Relaxed structures from a DFT study of butanal adsorbed on diamond(100)-(2×1), with one H on each dimer atom

They can include metastable forms and reference structures, such as a clean host or a free molecule. Learned potentials proposed many of the starting structures, and made any amorphous part.

A slab (C132H40O), relaxed in r2SCAN+rVV10 with the first 64 atoms held:
173
Lattice="10.0616 0 0 0 10.0616 0 0 0 29" pbc="T T F"
H 0 0.053 5.001
H 2.515 0.054 5
H 5.031 0.055 5
H 7.546 0.054 5
H 0 2.539 5.028
H 2.516 2.54 5.028
H 5.031 2.541 5.029
H 7.546 2.54 5.028
H 0 5.085 5
H 2.516 5.085 5
H 5.031 5.085 5.001
H 7.546 5.085 5
H 0 7.57 5.028
H 2.517 7.57 5.029
H 5.031 7.57 5.028
H 7.545 7.57 5.029
C 0 0.473 6.012
C 2.515 0.473 6.011
C 5.031 0.474 6.012
C 7.546 0.473 6.011
C 0 2.096 6.029
C 2.515 2.097 6.029
C 5.031 2.097 6.03
C 7.546 2.097 6.029
C 0 5.504 6.012
C 2.515 5.504 6.012
C 5.031 5.504 6.012
C 7.546 5.504 6.012
C 0 7.127 6.03
C 2.516 7.127 6.03
C 5.031 7.127 6.029
C 7.546 7.127 6.03
C 1.258 0.11 6.818
C 3.773 0.11 6.818
C 6.288 0.11 6.818
C 8.804 0.11 6.818
C 1.258 2.446 6.843
C 3.773 2.446 6.844
C 6.289 2.446 6.844
C 8.804 2.446 6.843
C 1.258 5.141 6.818
C 3.773 5.141 6.819
C 6.288 5.141 6.819
C 8.804 5.141 6.818
C 1.258 7.477 6.843
C 3.774 7.477 6.843
C 6.288 7.477 6.843
C 8.804 7.477 6.843
C 1.258 3.808 7.638
C 3.773 3.808 7.638
C 6.289 3.808 7.638
C 8.804 3.808 7.638
C 1.258 8.839 7.638
C 3.773 8.839 7.638
C 6.288 8.839 7.638
C 8.804 8.839 7.638
C 1.258 1.258 7.823
C 3.773 1.258 7.823
C 6.288 1.258 7.823
C 8.804 1.258 7.823
C 1.258 6.289 7.823
C 3.773 6.289 7.824
C 6.288 6.289 7.824
C 8.804 6.289 7.823
C 0 3.809 8.563
C 2.515 3.809 8.563
C 5.031 3.809 8.563
C 7.546 3.809 8.563
C 0 8.839 8.563
C 2.515 8.839 8.563
C 5.031 8.839 8.563
C 7.546 8.839 8.563
C 0 1.261 8.675
C 2.515 1.261 8.675
C 5.031 1.261 8.675
C 7.546 1.261 8.674
C 0 6.292 8.675
C 2.515 6.292 8.675
C 5.031 6.292 8.676
C 7.546 6.292 8.675
C 0 2.556 9.456
C 2.515 2.556 9.456
C 5.03 2.556 9.456
C 7.546 2.556 9.456
C 0 7.587 9.457
C 2.515 7.587 9.457
C 5.031 7.587 9.457
C 7.546 7.587 9.457
C 0 0.008 9.568
C 2.515 0.008 9.568
C 5.03 0.008 9.568
C 7.546 0.008 9.568
C 0 5.039 9.569
C 2.515 5.039 9.569
C 5.031 5.039 9.569
C 7.546 5.039 9.569
C 1.258 2.558 10.308
C 3.772 2.558 10.307
C 6.289 2.558 10.306
C 8.804 2.558 10.307
C 1.258 7.589 10.309
C 3.773 7.589 10.309
C 6.288 7.59 10.309
C 8.804 7.589 10.308
C 1.258 0.009 10.494
C 3.773 0.008 10.493
C 6.289 0.008 10.492
C 8.804 0.009 10.493
C 1.258 5.04 10.495
C 3.773 5.04 10.495
C 6.288 5.04 10.495
C 8.804 5.04 10.495
C 1.258 1.371 11.288
C 3.772 1.37 11.287
C 6.289 1.371 11.284
C 8.804 1.37 11.287
C 1.258 3.706 11.314
C 3.772 3.706 11.313
C 6.288 3.706 11.313
C 8.804 3.706 11.313
C 1.258 6.402 11.29
C 3.773 6.402 11.29
C 6.288 6.402 11.29
C 8.804 6.402 11.29
C 1.258 8.738 11.314
C 3.773 8.738 11.313
C 6.288 8.739 11.314
C 8.804 8.738 11.313
C 0 1.72 12.102
C 2.515 1.719 12.103
C 5.031 1.718 12.097
C 7.546 1.719 12.098
C 0 3.343 12.12
C 2.515 3.342 12.12
C 5.03 3.341 12.118
C 7.546 3.342 12.119
C 0 6.753 12.103
C 2.515 6.754 12.104
C 5.031 6.753 12.104
C 7.546 6.753 12.103
C 0 8.376 12.12
C 2.516 8.377 12.122
C 5.03 8.377 12.122
C 7.547 8.376 12.119
H 0.002 1.276 13.104
H 2.515 1.273 13.102
H 5.032 1.261 13.09
H 7.545 1.272 13.097
H 0 3.763 13.132
H 2.515 3.764 13.131
H 5.028 3.766 13.129
H 7.548 3.763 13.131
H 0 6.313 13.106
H 2.516 6.313 13.107
H 5.03 6.314 13.107
H 7.546 6.313 13.106
H 0.001 8.796 13.131
H 2.52 8.798 13.132
H 5.023 8.795 13.134
H 7.55 8.794 13.131
H 6.463 0.018 14.748
H 6.013 2.483 15.02
H 8.414 1.59 15.188
O 3.781 0.366 15.374
C 4.256 1.462 15.547
H 3.604 2.365 15.543
C 6.606 0.509 15.715
C 5.712 1.735 15.77
H 8.709 10.035 15.828
C 8.073 0.856 15.923
H 6.272 9.848 16.464
H 5.8 2.263 16.73
H 8.242 1.283 16.915

A slab (C132H40O), relaxed in r2SCAN+rVV10 with the first 64 atoms held:
173
Lattice="10.0616 0 0 0 10.0616 0 0 0 29" pbc="T T F"
H 0 0.053 5.001
H 2.515 0.054 5
H 5.031 0.055 5
H 7.546 0.054 5
H 0 2.539 5.028
H 2.516 2.54 5.028
H 5.031 2.541 5.029
H 7.546 2.54 5.028
H 0 5.085 5
H 2.516 5.085 5
H 5.031 5.085 5.001
H 7.546 5.085 5
H 0 7.57 5.028
H 2.517 7.57 5.029
H 5.031 7.57 5.028
H 7.545 7.57 5.029
C 0 0.473 6.012
C 2.515 0.473 6.011
C 5.031 0.474 6.012
C 7.546 0.473 6.011
C 0 2.096 6.029
C 2.515 2.097 6.029
C 5.031 2.097 6.03
C 7.546 2.097 6.029
C 0 5.504 6.012
C 2.515 5.504 6.012
C 5.031 5.504 6.012
C 7.546 5.504 6.012
C 0 7.127 6.03
C 2.516 7.127 6.03
C 5.031 7.127 6.029
C 7.546 7.127 6.03
C 1.258 0.11 6.818
C 3.773 0.11 6.818
C 6.288 0.11 6.818
C 8.804 0.11 6.818
C 1.258 2.446 6.843
C 3.773 2.446 6.844
C 6.289 2.446 6.844
C 8.804 2.446 6.843
C 1.258 5.141 6.818
C 3.773 5.141 6.819
C 6.288 5.141 6.819
C 8.804 5.141 6.818
C 1.258 7.477 6.843
C 3.774 7.477 6.843
C 6.288 7.477 6.843
C 8.804 7.477 6.843
C 1.258 3.808 7.638
C 3.773 3.808 7.638
C 6.289 3.808 7.638
C 8.804 3.808 7.638
C 1.258 8.839 7.638
C 3.773 8.839 7.638
C 6.288 8.839 7.638
C 8.804 8.839 7.638
C 1.258 1.258 7.823
C 3.773 1.258 7.823
C 6.288 1.258 7.823
C 8.804 1.258 7.823
C 1.258 6.289 7.823
C 3.773 6.289 7.824
C 6.288 6.289 7.824
C 8.804 6.289 7.823
C 0 3.808 8.563
C 2.515 3.809 8.563
C 5.031 3.808 8.563
C 7.546 3.809 8.563
C 0 8.84 8.563
C 2.515 8.839 8.563
C 5.03 8.84 8.563
C 7.546 8.84 8.563
C 0 1.261 8.675
C 2.515 1.261 8.675
C 5.03 1.261 8.675
C 7.546 1.261 8.675
C 0 6.292 8.674
C 2.515 6.292 8.675
C 5.03 6.292 8.675
C 7.546 6.292 8.675
C 0 2.556 9.457
C 2.516 2.556 9.457
C 5.031 2.556 9.457
C 7.546 2.556 9.457
C 0 7.587 9.456
C 2.516 7.587 9.457
C 5.03 7.587 9.457
C 7.546 7.587 9.456
C 0 0.008 9.569
C 2.516 0.008 9.569
C 5.031 0.008 9.569
C 7.546 0.008 9.569
C 0 5.039 9.568
C 2.516 5.039 9.569
C 5.031 5.039 9.569
C 7.546 5.039 9.568
C 1.258 2.558 10.308
C 3.773 2.558 10.309
C 6.288 2.558 10.308
C 8.804 2.558 10.308
C 1.258 7.589 10.307
C 3.773 7.589 10.308
C 6.288 7.589 10.307
C 8.804 7.589 10.306
C 1.258 0.009 10.494
C 3.773 0.009 10.495
C 6.288 0.009 10.495
C 8.804 0.009 10.494
C 1.258 5.039 10.493
C 3.773 5.04 10.494
C 6.288 5.04 10.493
C 8.804 5.039 10.493
C 1.258 1.371 11.29
C 3.773 1.371 11.29
C 6.288 1.371 11.289
C 8.804 1.371 11.29
C 1.258 3.707 11.313
C 3.773 3.707 11.314
C 6.288 3.707 11.312
C 8.803 3.707 11.313
C 1.258 6.401 11.287
C 3.774 6.402 11.289
C 6.287 6.402 11.286
C 8.804 6.402 11.285
C 1.258 8.737 11.313
C 3.773 8.737 11.314
C 6.288 8.736 11.313
C 8.804 8.737 11.312
C 0 1.722 12.103
C 2.515 1.722 12.103
C 5.031 1.722 12.103
C 7.546 1.722 12.102
C 0 3.345 12.119
C 2.515 3.345 12.12
C 5.031 3.346 12.121
C 7.545 3.345 12.119
C 5.031 6.75 12.104
C 7.546 6.749 12.098
C 0 6.751 12.099
C 2.516 6.751 12.102
C 0 8.374 12.118
C 2.515 8.374 12.12
C 5.031 8.372 12.12
C 7.546 8.372 12.118
H 0 1.282 13.106
H 2.516 1.282 13.106
H 5.031 1.282 13.106
H 7.546 1.282 13.106
H 0.003 3.764 13.131
H 2.515 3.765 13.131
H 5.034 3.767 13.131
H 7.539 3.764 13.131
H 0 6.303 13.097
H 2.519 6.309 13.104
H 5.034 6.312 13.106
H 7.54 6.296 13.093
H 0.002 8.797 13.129
H 2.516 8.792 13.132
H 5.031 8.79 13.133
H 7.544 8.797 13.129
H 8.667 5.036 14.71
H 9.039 7.505 14.964
H 0.979 5.829 15.12
O 6.251 6.274 15.445
C 7.075 7.139 15.61
C 8.974 5.448 15.677
C 8.549 6.904 15.746
H 6.764 8.208 15.668
H 0.701 4.222 15.787
C 0.412 5.271 15.87
H 8.422 4.878 16.428
H 8.863 7.376 16.688
H 0.73 5.628 16.852

A slab (C132H40O), relaxed in r2SCAN+rVV10 with the first 64 atoms held:
173
Lattice="10.0616 0 0 0 10.0616 0 0 0 29" pbc="T T F"
H 0 0.053 5.001
H 2.515 0.054 5
H 5.031 0.055 5
H 7.546 0.054 5
H 0 2.539 5.028
H 2.516 2.54 5.028
H 5.031 2.541 5.029
H 7.546 2.54 5.028
H 0 5.085 5
H 2.516 5.085 5
H 5.031 5.085 5.001
H 7.546 5.085 5
H 0 7.57 5.028
H 2.517 7.57 5.029
H 5.031 7.57 5.028
H 7.545 7.57 5.029
C 0 0.473 6.012
C 2.515 0.473 6.011
C 5.031 0.474 6.012
C 7.546 0.473 6.011
C 0 2.096 6.029
C 2.515 2.097 6.029
C 5.031 2.097 6.03
C 7.546 2.097 6.029
C 0 5.504 6.012
C 2.515 5.504 6.012
C 5.031 5.504 6.012
C 7.546 5.504 6.012
C 0 7.127 6.03
C 2.516 7.127 6.03
C 5.031 7.127 6.029
C 7.546 7.127 6.03
C 1.258 0.11 6.818
C 3.773 0.11 6.818
C 6.288 0.11 6.818
C 8.804 0.11 6.818
C 1.258 2.446 6.843
C 3.773 2.446 6.844
C 6.289 2.446 6.844
C 8.804 2.446 6.843
C 1.258 5.141 6.818
C 3.773 5.141 6.819
C 6.288 5.141 6.819
C 8.804 5.141 6.818
C 1.258 7.477 6.843
C 3.774 7.477 6.843
C 6.288 7.477 6.843
C 8.804 7.477 6.843
C 1.258 3.808 7.638
C 3.773 3.808 7.638
C 6.289 3.808 7.638
C 8.804 3.808 7.638
C 1.258 8.839 7.638
C 3.773 8.839 7.638
C 6.288 8.839 7.638
C 8.804 8.839 7.638
C 1.258 1.258 7.823
C 3.773 1.258 7.823
C 6.288 1.258 7.823
C 8.804 1.258 7.823
C 1.258 6.289 7.823
C 3.773 6.289 7.824
C 6.288 6.289 7.824
C 8.804 6.289 7.823
C 0 3.808 8.563
C 2.515 3.808 8.563
C 5.031 3.808 8.563
C 7.546 3.808 8.563
C 0 8.839 8.563
C 2.515 8.839 8.563
C 5.031 8.84 8.563
C 7.546 8.84 8.563
C 0 1.261 8.675
C 2.515 1.261 8.675
C 5.031 1.261 8.675
C 7.546 1.261 8.675
C 0 6.292 8.675
C 2.515 6.292 8.675
C 5.031 6.292 8.675
C 7.546 6.292 8.675
C 0 2.556 9.457
C 2.515 2.556 9.457
C 5.031 2.556 9.457
C 7.546 2.556 9.457
C 0 7.587 9.457
C 2.515 7.587 9.456
C 5.031 7.587 9.456
C 7.546 7.587 9.456
C 0 0.009 9.569
C 2.515 0.009 9.569
C 5.031 0.009 9.569
C 7.546 0.009 9.569
C 0 5.039 9.569
C 2.515 5.039 9.569
C 5.031 5.039 9.569
C 7.546 5.039 9.569
C 1.258 2.558 10.309
C 3.773 2.558 10.309
C 6.288 2.558 10.308
C 8.804 2.558 10.309
C 1.258 7.589 10.308
C 3.772 7.589 10.307
C 6.289 7.589 10.307
C 8.804 7.589 10.308
C 1.258 0.009 10.495
C 3.773 0.009 10.494
C 6.288 0.009 10.494
C 8.804 0.009 10.494
C 1.258 5.039 10.494
C 3.773 5.039 10.494
C 6.289 5.039 10.494
C 8.804 5.039 10.494
C 1.258 1.371 11.29
C 3.773 1.371 11.29
C 6.288 1.371 11.289
C 8.804 1.371 11.29
C 1.258 3.707 11.314
C 3.773 3.706 11.314
C 6.288 3.707 11.314
C 8.804 3.707 11.314
C 1.258 6.402 11.289
C 3.773 6.402 11.287
C 6.288 6.402 11.287
C 8.804 6.401 11.289
C 1.258 8.738 11.313
C 3.773 8.737 11.312
C 6.288 8.738 11.311
C 8.804 8.738 11.312
C 0 1.722 12.103
C 2.516 1.722 12.104
C 5.031 1.722 12.103
C 7.546 1.722 12.103
C 0 3.344 12.12
C 2.516 3.345 12.121
C 5.03 3.345 12.123
C 7.546 3.345 12.12
C 0 6.752 12.102
C 2.516 6.751 12.102
C 5.03 6.751 12.1
C 7.546 6.752 12.101
C 0 8.375 12.119
C 2.516 8.374 12.12
C 5.031 8.374 12.116
C 7.546 8.375 12.118
H 0 1.281 13.106
H 2.517 1.281 13.106
H 5.031 1.283 13.106
H 7.545 1.282 13.106
H 0.001 3.763 13.132
H 2.52 3.764 13.132
H 5.029 3.761 13.134
H 7.543 3.762 13.133
H 0.001 6.31 13.105
H 2.516 6.304 13.102
H 5.025 6.299 13.095
H 7.547 6.306 13.102
H 0 8.795 13.131
H 2.516 8.797 13.13
H 5.029 8.8 13.124
H 7.548 8.801 13.128
H 3.787 7.398 14.797
H 6.259 7.824 14.945
H 4.55 9.789 15.137
O 5.106 5.016 15.462
H 7.035 5.569 15.627
C 5.958 5.857 15.603
C 4.234 7.724 15.739
C 5.699 7.325 15.75
C 4.041 9.223 15.922
H 2.984 9.494 15.889
H 3.709 7.173 16.524
H 6.204 7.651 16.671
H 4.442 9.562 16.881

A slab (C132H40O), relaxed in r2SCAN+rVV10 with the first 64 atoms held:
173
Lattice="10.0616 0 0 0 10.0616 0 0 0 29" pbc="T T F"
H 0 0.053 5.001
H 2.515 0.054 5
H 5.031 0.055 5
H 7.546 0.054 5
H 0 2.539 5.028
H 2.516 2.54 5.028
H 5.031 2.541 5.029
H 7.546 2.54 5.028
H 0 5.085 5
H 2.516 5.085 5
H 5.031 5.085 5.001
H 7.546 5.085 5
H 0 7.57 5.028
H 2.517 7.57 5.029
H 5.031 7.57 5.028
H 7.545 7.57 5.029
C 0 0.473 6.012
C 2.515 0.473 6.011
C 5.031 0.474 6.012
C 7.546 0.473 6.011
C 0 2.096 6.029
C 2.515 2.097 6.029
C 5.031 2.097 6.03
C 7.546 2.097 6.029
C 0 5.504 6.012
C 2.515 5.504 6.012
C 5.031 5.504 6.012
C 7.546 5.504 6.012
C 0 7.127 6.03
C 2.516 7.127 6.03
C 5.031 7.127 6.029
C 7.546 7.127 6.03
C 1.258 0.11 6.818
C 3.773 0.11 6.818
C 6.288 0.11 6.818
C 8.804 0.11 6.818
C 1.258 2.446 6.843
C 3.773 2.446 6.844
C 6.289 2.446 6.844
C 8.804 2.446 6.843
C 1.258 5.141 6.818
C 3.773 5.141 6.819
C 6.288 5.141 6.819
C 8.804 5.141 6.818
C 1.258 7.477 6.843
C 3.774 7.477 6.843
C 6.288 7.477 6.843
C 8.804 7.477 6.843
C 1.258 3.808 7.638
C 3.773 3.808 7.638
C 6.289 3.808 7.638
C 8.804 3.808 7.638
C 1.258 8.839 7.638
C 3.773 8.839 7.638
C 6.288 8.839 7.638
C 8.804 8.839 7.638
C 1.258 1.258 7.823
C 3.773 1.258 7.823
C 6.288 1.258 7.823
C 8.804 1.258 7.823
C 1.258 6.289 7.823
C 3.773 6.289 7.824
C 6.288 6.289 7.824
C 8.804 6.289 7.823
C 0 3.808 8.563
C 2.515 3.808 8.564
C 5.031 3.808 8.564
C 7.546 3.809 8.564
C 0 8.839 8.563
C 2.515 8.839 8.563
C 5.031 8.839 8.563
C 7.546 8.839 8.563
C 0 1.261 8.675
C 2.515 1.261 8.675
C 5.031 1.261 8.675
C 7.546 1.261 8.675
C 0 6.292 8.675
C 2.515 6.292 8.675
C 5.031 6.291 8.675
C 7.546 6.292 8.675
C 0 2.556 9.457
C 2.515 2.555 9.457
C 5.031 2.555 9.457
C 7.546 2.556 9.457
C 0 7.586 9.456
C 2.515 7.586 9.456
C 5.031 7.586 9.456
C 7.546 7.586 9.457
C 0 0.009 9.568
C 2.515 0.009 9.568
C 5.031 0.009 9.568
C 7.546 0.009 9.568
C 0 5.039 9.569
C 2.515 5.039 9.569
C 5.031 5.039 9.569
C 7.546 5.039 9.569
C 1.258 2.558 10.309
C 3.773 2.558 10.309
C 6.289 2.558 10.308
C 8.804 2.558 10.309
C 1.257 7.59 10.307
C 3.773 7.589 10.307
C 6.289 7.589 10.308
C 8.804 7.589 10.308
C 1.257 0.009 10.493
C 3.773 0.009 10.493
C 6.289 0.009 10.493
C 8.804 0.009 10.494
C 1.258 5.04 10.495
C 3.773 5.039 10.495
C 6.289 5.04 10.495
C 8.804 5.04 10.495
C 1.257 1.371 11.289
C 3.773 1.37 11.29
C 6.289 1.371 11.289
C 8.805 1.371 11.29
C 1.257 3.706 11.314
C 3.773 3.706 11.314
C 6.289 3.707 11.314
C 8.804 3.706 11.314
C 1.257 6.403 11.289
C 3.773 6.402 11.289
C 6.289 6.402 11.29
C 8.804 6.402 11.29
C 1.256 8.738 11.31
C 3.773 8.738 11.309
C 6.289 8.738 11.312
C 8.804 8.738 11.312
C 0 1.719 12.105
C 2.514 1.72 12.104
C 5.032 1.721 12.102
C 7.546 1.72 12.103
C 0 3.343 12.121
C 2.515 3.343 12.12
C 5.031 3.344 12.12
C 7.546 3.343 12.12
C 0 6.755 12.103
C 2.515 6.755 12.102
C 5.031 6.754 12.102
C 7.546 6.754 12.103
C 0 8.378 12.121
C 2.515 8.378 12.114
C 5.03 8.377 12.116
C 7.546 8.377 12.119
H 0.004 1.277 13.106
H 2.507 1.28 13.107
H 5.035 1.281 13.105
H 7.547 1.279 13.105
H 0 3.761 13.132
H 2.515 3.761 13.133
H 5.031 3.762 13.132
H 7.547 3.762 13.132
H 0 6.311 13.105
H 2.513 6.31 13.104
H 5.032 6.311 13.105
H 7.547 6.312 13.106
H 0 8.802 13.129
H 2.514 8.814 13.116
H 5.03 8.802 13.124
H 7.549 8.798 13.13
H 3.836 0.039 14.723
H 3.603 7.614 15.03
H 5.926 8.742 15.228
O 1.178 9.517 15.398
H 1.197 7.509 15.558
C 1.759 8.472 15.56
C 4.008 9.645 15.704
H 6.043 0.329 15.841
C 3.236 8.34 15.772
C 5.498 9.45 15.942
H 3.591 0.286 16.431
H 3.376 7.835 16.739
H 5.69 9.06 16.945
